Relaxed structures from a DFT study of interstitial H near the interface of Si3N4 on Si(001)

They can include metastable forms and reference structures, such as a clean host or a free molecule. Learned potentials proposed many of the starting structures, and made any amorphous part.

A periodic cell (H19N72Si163, charge -1), relaxed in r2SCAN:
254
Lattice="11.5491 0 0 0 11.5491 0 0.5542 0.4135 28.1478" pbc="T T T"
H 7.257 2.555 0.031
Si 6.562 8.957 0.045
N 6.918 3.522 0.051
N 6.555 10.646 0.1
N 11.474 4.839 0.17
H 0.739 2.134 0.373
N 4.174 0.249 0.535
N 4.127 4.042 0.51
H 0.428 5.597 0.617
Si 9.737 0.426 0.785
Si 9.934 4.516 0.995
Si 9.719 8.443 0.959
Si 2.545 0.07 1.173
Si 5.718 3.844 1.259
Si 2.877 7.935 1.374
Si 5.654 11.446 1.398
Si 5.248 7.873 1.584
Si 3.087 4.007 1.926
Si 9.919 2.356 2.238
Si 9.792 6.383 2.365
Si 9.657 10.196 2.473
Si 5.977 1.941 2.588
Si 2.201 1.98 2.56
Si 5.912 5.846 2.563
Si 2.213 6.043 2.586
Si 2.216 9.813 2.63
Si 5.745 9.732 2.94
Si 8.008 2.171 3.748
Si 0.195 2.201 3.767
Si 7.907 6.101 3.799
Si 0.165 6.155 3.768
Si 0.123 9.947 3.782
Si 4.066 2.015 3.988
Si 4.056 5.919 4.019
Si 7.852 9.897 3.961
Si 3.894 9.823 4.27
Si 7.934 4.113 5.125
Si 0.195 4.157 5.112
Si 0.181 0.292 5.204
Si 0.175 8.014 5.193
Si 7.912 0.305 5.256
Si 4.044 3.979 5.295
Si 7.886 7.944 5.267
Si 4.019 7.832 5.435
Si 4.029 0.225 5.494
Si 9.837 4.104 6.52
Si 9.831 0.227 6.622
Si 2.076 4.081 6.575
Si 6.016 4.076 6.568
Si 9.824 7.931 6.596
Si 2.034 0.248 6.692
Si 6.025 0.244 6.702
Si 2.042 7.916 6.651
Si 5.993 7.932 6.671
Si 9.826 2.199 7.928
Si 9.822 5.994 7.944
Si 2.049 2.197 7.989
Si 5.995 2.199 7.994
Si 2.06 5.98 7.967
Si 5.983 5.978 7.965
Si 2.072 9.828 8
Si 6.008 9.836 8.021
Si 9.816 9.83 7.991
Si 4.018 2.188 9.297
Si 7.925 2.192 9.33
Si 4.018 5.993 9.287
Si 7.897 5.986 9.322
Si 11.719 5.972 9.345
Si 4.031 9.813 9.319
Si 11.7 2.188 9.358
Si 7.905 9.8 9.386
Si 11.728 9.793 9.381
Si 4.024 0.221 10.605
Si 7.905 0.236 10.636
Si 11.72 0.218 10.649
Si 4.006 4.102 10.681
Si 7.892 4.104 10.727
Si 11.724 4.097 10.749
Si 4.021 7.877 10.704
Si 7.881 7.854 10.752
Si 11.732 7.851 10.758
Si 5.953 0.251 11.934
Si 2.112 0.23 11.967
Si 5.919 4.108 12.046
Si 9.808 11.706 11.991
Si 2.12 4.103 12.1
Si 9.807 4.097 12.1
Si 5.922 7.849 12.104
Si 9.803 7.805 12.116
Si 2.125 7.851 12.126
Si 5.882 2.15 13.319
Si 9.811 2.087 13.282
Si 2.077 9.873 13.331
Si 5.979 9.889 13.278
Si 2.149 2.125 13.358
Si 9.799 9.777 13.359
Si 2.145 5.948 13.605
Si 5.883 5.929 13.562
Si 9.808 5.938 13.601
Si 7.853 2.031 14.532
Si 11.732 2.032 14.6
Si 4.049 10.025 14.573
Si 7.863 9.743 14.676
Si 11.712 9.785 14.714
Si 4.026 2.201 14.796
Si 7.811 5.852 14.92
Si 11.766 5.93 14.991
Si 4.028 5.931 15.118
Si 7.848 11.722 15.917
Si 4.122 8.221 15.974
Si 11.642 11.726 16.021
Si 4.01 0.28 16.123
Si 7.863 3.749 16.078
Si 11.717 3.795 16.1
Si 7.766 7.87 16.145
Si 11.841 7.98 16.243
Si 3.993 3.806 16.574
H 9.607 9.785 17.14
Si 9.679 0.673 17.283
Si 9.792 3.148 17.273
Si 9.739 8.294 17.297
Si 2.358 8.667 17.395
Si 6.026 11.694 17.376
Si 1.992 11.775 17.398
Si 5.904 8.525 17.47
Si 6.166 3.214 17.634
Si 1.806 3.297 17.725
N 6.072 10.13 18.181
N 2.109 10.232 18.257
N 6.278 1.542 18.438
N 1.626 1.627 18.478
N 2.771 7.418 18.547
N 5.653 7.372 18.749
H 6.388 6.674 18.826
N 9.799 3.986 18.864
N 6.644 4.323 18.942
N 1.335 4.511 18.932
H 11.581 7.162 18.891
H 6.81 10.097 18.895
N 4.016 5.079 19.429
Si 4.178 6.812 19.409
N 11.126 9.865 19.432
Si 9.92 11.129 19.394
Si 1.351 7.31 19.534
Si 9.818 8.685 19.601
Si 8.22 4.045 19.66
Si 11.327 4.231 19.744
Si 1.238 10.124 19.784
Si 0.775 1.345 20.038
N 8.743 10.046 20.113
N 10.663 0.841 20.225
Si 6.411 1.661 20.196
Si 5.365 4.278 20.184
Si 2.468 4.87 20.255
H 10.042 1.623 20.402
N 1.627 8.709 20.549
N 7.819 2.592 20.596
N 0.492 2.904 20.636
N 5.098 2.677 20.68
N 1.739 6.306 20.809
H 4.008 10.231 20.831
N 1.582 11.51 20.792
N 9.289 7.723 20.964
H 6.121 8.641 20.99
N 8.382 5.019 21.077
N 4.153 7.136 21.186
N 10.945 5.046 21.253
N 5.981 0.523 21.471
Si 2.575 7.692 21.524
H 6.503 5.763 21.617
Si 8.337 9.169 21.58
N 5.77 5.067 21.671
Si 9.587 6.118 21.669
N 6.611 9.179 21.704
N 3.08 4.337 21.8
N 3.985 10.35 21.846
Si 11.24 3.466 22.025
Si 8.289 3.558 21.98
Si 4.879 1.758 22.129
Si 4.27 5.664 22.221
Si 2.649 11.424 22.204
N 3.166 1.528 22.343
Si 5.693 10.533 22.263
N 9.777 2.75 22.358
H 11.594 8.707 22.491
H 10.966 11.501 22.719
Si 2.494 3.061 22.817
N 11.3 7.911 23.046
N 2.408 8.002 23.115
N 0.809 3.017 23.19
N 8.938 9.472 23.213
N 9.269 6.372 23.399
N 7.981 3.761 23.693
N 2.073 10.746 23.748
N 10.851 11.442 23.731
N 8.211 0.891 23.804
N 5.453 2.004 23.774
Si 9.803 8.029 23.82
Si 9.094 2.362 23.873
N 4.2 5.885 23.928
Si 1.098 7.362 23.933
N 6.039 10.782 23.975
N 1.351 5.726 24.119
Si 9.198 11.02 24.14
H 4.43 7.865 24.263
Si 2.661 9.182 24.302
Si 6.585 0.842 24.408
N 3.082 3.466 24.352
Si 8.376 5.282 24.466
H 0.599 5.221 24.593
N 4.298 8.783 24.678
Si 0.75 11.435 24.682
Si 11.963 2.68 24.804
Si 2.814 5.123 24.764
N 7.026 6.251 24.878
Si 4.476 2.747 25.036
Si 5.483 5.581 25.025
N 10.257 2.44 25.051
N 1.399 8.376 25.319
Si 5.56 9.726 25.272
N 1.29 1.37 25.365
N 10.078 8.339 25.541
N 5.24 4.075 25.799
N 8.794 10.79 25.818
N 11.923 4.032 25.868
N 9.114 4.849 25.986
N 6.595 0.985 26.148
N 11.848 10.657 26.092
N 3.929 1.631 26.22
Si 10.289 3.667 26.22
Si 11.646 8.977 26.244
N 6.973 8.799 26.264
Si 8.804 9.181 26.339
Si 6.744 7.036 26.435
N 2.807 5.163 26.519
N 5.164 6.472 26.546
N 4.777 10.537 26.519
Si 2.299 1.499 26.756
Si 5.066 0.6 26.973
H 4.048 10.017 26.988
Si 8.019 11.913 27.001
Si 4.439 5.003 27.093
Si 1.418 4.394 27.177
H 10.232 3.224 27.61
N 1.869 2.843 27.74
Si 8.617 5.074 27.665
N 7.79 6.557 27.666
Si 12.009 11.004 27.782
N 9.078 1.28 27.86
N 2.087 11.723 27.895
N 11.596 9.205 28.002
H 8.346 7.3 28.078
H 2.998 8.407 28.095
N 8.839 8.991 28.053

A periodic cell (H19N72Si163, charge -1), relaxed in r2SCAN:
254
Lattice="11.5491 0 0 0 11.5491 0 0.5542 0.4135 28.1478" pbc="T T T"
H 7.234 2.552 0.01
N 6.882 3.519 0.028
H 11.381 6.083 0.008
Si 6.564 8.935 0.035
N 11.398 5.05 0.103
N 6.525 10.62 0.112
N 4.064 3.988 0.456
N 4.19 0.264 0.579
Si 9.75 8.271 0.889
Si 9.592 0.4 0.999
Si 9.932 4.54 0.98
Si 2.504 3.524 1.141
Si 2.578 0.046 1.235
Si 5.661 3.81 1.206
Si 2.798 7.748 1.299
Si 5.662 11.41 1.419
Si 5.201 7.826 1.537
Si 9.953 2.374 2.263
Si 2.097 5.695 2.321
Si 9.714 6.325 2.427
Si 9.638 10.041 2.436
Si 5.875 5.806 2.52
Si 2.154 9.673 2.531
Si 5.997 1.922 2.579
Si 2.283 1.862 2.709
Si 5.718 9.661 2.927
Si 0.16 6.039 3.7
Si 0.097 9.869 3.745
Si 0.208 2.153 3.801
Si 8.025 2.161 3.755
Si 7.842 6.006 3.816
Si 3.939 5.776 3.876
Si 7.837 9.781 3.938
Si 4.153 1.947 4.064
Si 3.825 9.737 4.192
Si 0.18 4.108 5.125
Si 0.16 7.918 5.131
Si 0.162 0.208 5.18
Si 7.901 0.226 5.202
Si 7.9 4.057 5.162
Si 4.039 3.94 5.308
Si 3.935 7.705 5.306
Si 7.831 7.855 5.265
Si 4.001 0.117 5.479
Si 9.822 4.053 6.529
Si 9.808 0.169 6.593
Si 2.058 4.026 6.574
Si 5.997 4.024 6.59
Si 2.011 7.84 6.608
Si 5.907 7.827 6.608
Si 9.804 7.851 6.552
Si 2.01 0.192 6.679
Si 6.013 0.166 6.667
Si 9.806 2.139 7.916
Si 9.808 5.946 7.943
Si 9.802 9.761 7.949
Si 2.034 2.141 7.985
Si 5.966 2.124 7.98
Si 2.049 5.93 7.963
Si 5.952 5.928 7.976
Si 5.962 9.748 7.975
Si 2.062 9.76 7.971
Si 4 2.139 9.297
Si 7.902 2.142 9.315
Si 11.681 2.142 9.349
Si 7.88 5.948 9.316
Si 11.707 5.928 9.342
Si 3.996 5.951 9.298
Si 7.878 9.735 9.337
Si 4.011 9.768 9.307
Si 11.712 9.74 9.351
Si 4.009 0.175 10.601
Si 7.886 0.178 10.603
Si 11.711 0.169 10.627
Si 3.992 4.059 10.682
Si 7.875 4.061 10.713
Si 11.712 4.054 10.743
Si 4.008 7.843 10.704
Si 7.868 7.818 10.743
Si 11.723 7.814 10.749
Si 5.945 0.218 11.923
Si 2.097 0.199 11.961
Si 5.909 4.081 12.043
Si 9.793 11.668 11.966
Si 2.107 4.073 12.1
Si 9.793 4.067 12.091
Si 2.114 7.829 12.127
Si 5.913 7.827 12.103
Si 9.793 7.782 12.111
Si 5.88 2.123 13.313
Si 9.804 2.055 13.266
Si 2.07 9.853 13.335
Si 5.973 9.869 13.28
Si 2.144 2.098 13.356
Si 9.794 9.757 13.357
Si 2.139 5.927 13.603
Si 5.879 5.91 13.561
Si 9.801 5.915 13.595
Si 7.852 2.018 14.528
Si 11.726 2.02 14.594
Si 4.044 10.022 14.575
Si 7.86 9.738 14.678
Si 11.706 9.779 14.718
Si 4.025 2.191 14.793
Si 7.809 5.844 14.921
Si 11.763 5.923 14.99
Si 4.025 5.926 15.119
Si 7.852 11.719 15.924
Si 4.12 8.223 15.978
Si 11.644 11.726 16.025
Si 4.015 0.28 16.131
Si 7.872 3.74 16.075
Si 11.725 3.788 16.097
Si 7.774 7.867 16.147
Si 11.842 7.979 16.248
Si 4.002 3.804 16.576
H 9.618 9.791 17.12
Si 9.685 0.68 17.286
Si 9.804 3.153 17.28
Si 9.744 8.304 17.308
Si 2.36 8.686 17.404
Si 6.034 11.701 17.39
Si 1.994 11.789 17.408
Si 5.911 8.531 17.465
Si 6.182 3.216 17.645
Si 1.817 3.307 17.734
N 6.078 10.133 18.181
N 2.113 10.252 18.269
N 1.638 1.64 18.487
N 6.292 1.55 18.454
N 2.774 7.437 18.548
N 5.661 7.375 18.736
H 6.389 6.669 18.806
N 9.818 3.999 18.865
N 6.664 4.336 18.94
N 1.351 4.53 18.932
H 11.592 7.185 18.903
H 6.808 10.096 18.905
N 4.031 5.102 19.428
Si 4.185 6.836 19.407
N 11.136 9.898 19.447
Si 9.933 11.164 19.404
Si 1.362 7.337 19.546
Si 9.822 8.723 19.611
Si 8.241 4.068 19.67
Si 11.345 4.252 19.753
Si 1.25 10.156 19.809
Si 0.795 1.37 20.063
N 8.745 10.087 20.107
N 10.68 0.88 20.219
Si 6.434 1.687 20.218
Si 5.383 4.305 20.186
Si 2.485 4.894 20.262
H 10.062 1.657 20.428
N 7.845 2.619 20.609
N 1.642 8.734 20.553
N 5.123 2.707 20.695
N 0.524 2.934 20.652
N 1.759 6.332 20.816
N 1.6 11.539 20.83
H 4.007 10.283 20.888
N 9.291 7.767 20.969
H 6.119 8.665 21.048
N 8.412 5.048 21.08
N 4.166 7.183 21.175
N 10.966 5.076 21.256
N 6.007 0.562 21.5
Si 2.587 7.727 21.538
H 6.547 5.792 21.599
Si 8.35 9.23 21.593
N 5.798 5.113 21.655
Si 9.611 6.162 21.677
N 6.625 9.227 21.731
N 3.116 4.38 21.805
N 3.998 10.408 21.902
Si 11.275 3.501 22.043
Si 8.33 3.587 21.992
Si 4.907 1.799 22.158
Si 4.305 5.718 22.206
Si 5.712 10.579 22.303
Si 2.661 11.478 22.272
N 3.194 1.581 22.375
N 9.816 2.773 22.37
H 11.606 8.786 22.487
Si 2.533 3.119 22.842
H 11.118 11.427 22.904
N 11.31 7.974 23.017
N 2.423 8.072 23.121
N 0.85 3.066 23.21
N 8.975 9.562 23.203
N 9.303 6.426 23.4
N 8.03 3.808 23.701
N 5.486 2.053 23.804
Si 9.825 8.107 23.821
N 2.111 10.82 23.837
N 8.257 0.942 23.852
Si 9.142 2.408 23.898
N 4.237 5.976 23.901
Si 1.095 7.454 23.939
N 10.933 11.453 23.905
N 6.071 10.836 24.006
N 1.359 5.807 24.09
Si 9.248 11.069 24.203
H 4.462 7.931 24.254
Si 2.68 9.237 24.33
Si 6.624 0.891 24.447
N 3.125 3.563 24.366
H 0.606 5.273 24.515
Si 8.419 5.335 24.471
Si 2.839 5.237 24.736
N 4.319 8.835 24.695
Si 12.033 2.714 24.829
N 7.071 6.316 24.871
Si 0.834 11.473 24.887
Si 5.515 5.68 25.004
N 10.321 2.484 25.063
Si 4.524 2.841 25.05
N 1.397 8.476 25.311
Si 5.566 9.787 25.299
N 1.436 1.473 25.438
N 10.086 8.431 25.506
N 5.275 4.184 25.779
N 11.983 4.055 25.902
N 8.816 10.851 25.878
N 9.147 4.877 25.993
N 6.615 1.028 26.189
Si 10.337 3.705 26.242
N 4.007 1.807 26.315
N 6.98 8.855 26.278
Si 6.792 7.092 26.43
Si 11.704 8.969 26.396
Si 8.843 9.226 26.353
N 11.917 10.696 26.352
N 2.827 5.389 26.467
N 5.207 6.559 26.547
N 4.74 10.629 26.502
Si 2.391 1.829 26.903
Si 5.073 0.671 27.004
H 4.025 10.1 26.985
Si 4.457 5.104 27.056
Si 8.01 11.932 27.062
H 11.542 1.556 27.248
Si 1.421 4.634 27.158
H 10.202 3.218 27.611
Si 8.606 5.069 27.665
N 7.803 6.567 27.671
Si 11.953 11.763 27.744
N 2.113 3.272 27.925
N 2.117 0.519 27.995
N 8.989 1.297 28.018
H 3.01 8.33 28.008
N 11.561 8.443 27.966
H 8.389 7.297 28.066
N 8.832 8.99 28.06

A periodic cell (H19N72Si163, net moment 1 μB), relaxed in r2SCAN:
254
Lattice="11.5491 0 0 0 11.5491 0 0.5542 0.4135 28.1478" pbc="T T T"
N 6.875 3.553 0.016
Si 6.576 8.972 0.042
N 11.405 5.028 0.106
N 6.593 10.663 0.125
H 0.132 5.982 0.303
Si 9.892 0.789 0.394
N 4.059 3.947 0.475
N 4.163 0.204 0.576
Si 9.914 4.584 0.987
Si 9.73 8.479 0.956
Si 2.506 3.458 1.151
Si 5.666 3.81 1.21
Si 2.554 11.506 1.246
Si 2.841 7.718 1.34
Si 5.662 11.423 1.41
Si 5.238 7.841 1.549
Si 9.926 2.346 2.245
Si 2.147 5.658 2.355
Si 9.787 6.409 2.405
Si 5.907 5.813 2.514
Si 5.993 1.923 2.576
Si 2.196 9.623 2.596
Si 9.727 10.096 2.6
Si 2.272 1.798 2.706
Si 5.753 9.682 2.931
Si 8.022 2.139 3.748
Si 0.206 6.046 3.717
Si 0.198 2.125 3.782
Si 7.888 6.046 3.789
Si 0.169 9.829 3.843
Si 3.989 5.767 3.897
Si 7.851 9.826 3.985
Si 4.15 1.924 4.059
Si 3.879 9.726 4.23
Si 0.19 4.086 5.113
Si 7.938 4.066 5.13
Si 0.183 0.212 5.213
Si 7.905 0.254 5.248
Si 0.206 7.881 5.2
Si 4.059 3.919 5.308
Si 3.972 7.691 5.332
Si 7.863 7.865 5.276
Si 4.021 0.116 5.502
Si 9.839 4.047 6.527
Si 9.824 0.168 6.617
Si 2.073 4.017 6.569
Si 6.029 4.02 6.573
Si 5.941 7.822 6.628
Si 9.826 7.844 6.579
Si 2.031 0.192 6.704
Si 6.023 0.171 6.702
Si 2.058 7.823 6.651
Si 9.824 2.141 7.93
Si 2.053 2.143 7.998
Si 5.989 2.135 7.993
Si 2.074 5.907 7.983
Si 5.976 5.913 7.981
Si 9.823 5.932 7.955
Si 5.98 9.743 7.994
Si 2.082 9.757 7.993
Si 9.818 9.757 7.97
Si 4.02 2.144 9.309
Si 7.92 2.14 9.329
Si 4.021 5.936 9.31
Si 7.897 5.934 9.329
Si 4.029 9.764 9.326
Si 11.699 2.142 9.361
Si 11.724 5.919 9.352
Si 7.894 9.729 9.355
Si 11.729 9.735 9.367
Si 4.026 0.176 10.61
Si 7.899 0.174 10.615
Si 11.725 0.167 10.638
Si 4.01 4.054 10.702
Si 7.889 4.054 10.731
Si 4.022 7.833 10.714
Si 11.725 4.05 10.757
Si 7.88 7.808 10.753
Si 11.736 7.806 10.76
Si 5.958 0.215 11.934
Si 2.111 0.196 11.969
Si 9.807 11.662 11.977
Si 2.119 4.069 12.112
Si 5.924 4.073 12.06
Si 9.806 4.061 12.105
Si 2.127 7.821 12.135
Si 5.925 7.819 12.113
Si 9.804 7.774 12.12
Si 9.813 2.048 13.278
Si 5.889 2.115 13.327
Si 2.08 9.847 13.341
Si 5.982 9.862 13.287
Si 2.152 2.092 13.366
Si 9.802 9.749 13.364
Si 2.147 5.922 13.615
Si 5.888 5.904 13.572
Si 9.809 5.909 13.606
Si 7.86 2.01 14.539
Si 11.733 2.014 14.604
Si 4.052 10.014 14.583
Si 7.868 9.729 14.686
Si 11.714 9.771 14.723
Si 4.031 2.184 14.802
Si 7.816 5.837 14.93
Si 11.769 5.917 14.998
Si 4.032 5.918 15.128
Si 7.855 11.71 15.932
Si 4.125 8.214 15.984
Si 11.646 11.717 16.031
Si 4.018 0.272 16.138
Si 7.873 3.733 16.084
Si 11.723 3.783 16.105
Si 7.774 7.858 16.155
Si 11.845 7.972 16.254
Si 4.001 3.797 16.582
H 9.618 9.784 17.13
Si 9.687 0.674 17.291
Si 9.802 3.147 17.288
Si 9.745 8.296 17.31
Si 2.363 8.674 17.406
Si 6.035 11.692 17.397
Si 1.995 11.781 17.411
Si 5.912 8.523 17.476
Si 6.178 3.21 17.648
Si 1.813 3.302 17.74
N 6.079 10.125 18.192
N 2.114 10.241 18.269
N 6.289 1.544 18.46
N 1.629 1.635 18.491
N 2.774 7.428 18.557
N 5.662 7.367 18.75
H 6.386 6.657 18.811
N 9.812 3.991 18.877
N 6.657 4.331 18.946
N 1.343 4.519 18.946
H 11.587 7.172 18.907
H 6.814 10.089 18.91
N 4.024 5.093 19.44
Si 4.184 6.826 19.414
N 11.132 9.889 19.445
Si 9.929 11.155 19.407
Si 1.357 7.324 19.548
Si 9.823 8.713 19.613
Si 8.233 4.063 19.673
Si 11.338 4.244 19.765
Si 1.245 10.143 19.799
Si 0.784 1.363 20.06
N 8.747 10.077 20.119
N 10.67 0.867 20.239
Si 6.423 1.682 20.22
Si 5.377 4.296 20.19
Si 2.477 4.885 20.27
H 10.049 1.649 20.419
N 7.83 2.618 20.619
N 1.632 8.726 20.557
N 5.108 2.699 20.696
N 0.508 2.922 20.667
N 1.752 6.325 20.824
N 1.591 11.529 20.814
H 4.005 10.253 20.864
N 9.3 7.761 20.982
H 6.134 8.656 21.035
N 8.397 5.048 21.084
N 4.164 7.165 21.189
N 10.956 5.066 21.272
N 5.995 0.558 21.506
Si 2.587 7.719 21.532
H 6.521 5.79 21.607
Si 8.353 9.216 21.597
N 5.788 5.094 21.669
Si 9.599 6.151 21.677
N 6.627 9.213 21.733
N 3.097 4.365 21.819
N 3.992 10.389 21.876
Si 8.301 3.591 21.998
Si 11.252 3.486 22.053
Si 4.884 1.793 22.154
Si 4.291 5.695 22.218
Si 2.658 11.465 22.231
Si 5.703 10.566 22.285
N 3.171 1.569 22.365
N 9.785 2.779 22.389
H 11.608 8.761 22.482
Si 2.505 3.101 22.845
H 11.032 11.583 22.804
N 11.316 7.972 23.048
N 2.42 8.066 23.118
N 0.821 3.039 23.227
N 8.973 9.545 23.225
N 9.286 6.428 23.407
N 7.992 3.818 23.71
N 5.438 2.035 23.811
Si 9.823 8.089 23.822
N 2.104 10.824 23.805
N 10.899 11.53 23.814
N 8.222 0.949 23.86
Si 9.103 2.422 23.913
N 4.219 5.939 23.92
Si 1.11 7.418 23.93
N 6.051 10.818 23.994
N 1.357 5.776 24.092
H 4.452 7.918 24.23
Si 9.234 11.087 24.174
Si 2.678 9.234 24.318
Si 6.581 0.878 24.432
N 3.083 3.524 24.383
H 0.596 5.264 24.529
Si 8.387 5.346 24.47
N 4.314 8.815 24.687
Si 2.826 5.197 24.753
Si 0.811 11.532 24.773
Si 11.987 2.736 24.853
N 7.035 6.314 24.878
Si 5.495 5.637 25.022
N 10.276 2.525 25.082
Si 4.466 2.788 25.076
N 1.417 8.413 25.328
Si 5.564 9.768 25.284
N 1.312 1.475 25.52
N 10.101 8.396 25.549
N 5.24 4.135 25.797
N 11.955 4.074 25.922
N 8.818 10.842 25.85
N 9.124 4.936 25.996
N 11.907 10.693 26.143
N 6.551 0.989 26.171
Si 10.298 3.758 26.236
N 3.919 1.718 26.318
N 6.992 8.851 26.282
Si 11.672 9.015 26.251
Si 8.829 9.232 26.35
Si 6.766 7.087 26.439
N 2.817 5.345 26.493
N 4.748 10.559 26.528
N 5.195 6.52 26.571
Si 7.994 0.416 26.999
Si 5.026 0.618 26.997
Si 2.298 1.708 26.951
H 4.038 10.01 26.993
Si 4.447 5.064 27.076
Si 1.426 4.573 27.174
H 10.183 3.431 27.651
Si 8.593 5.114 27.676
N 7.786 6.607 27.688
N 8.986 1.456 27.77
H 11.516 1.976 27.807
Si 12.006 11.024 27.827
N 2.104 3.191 27.94
N 11.623 9.211 28.023
N 2.034 11.866 28.011
H 7.773 2.998 28.078
H 8.384 7.335 28.067
H 3.003 8.318 28.06
N 8.86 9.019 28.065
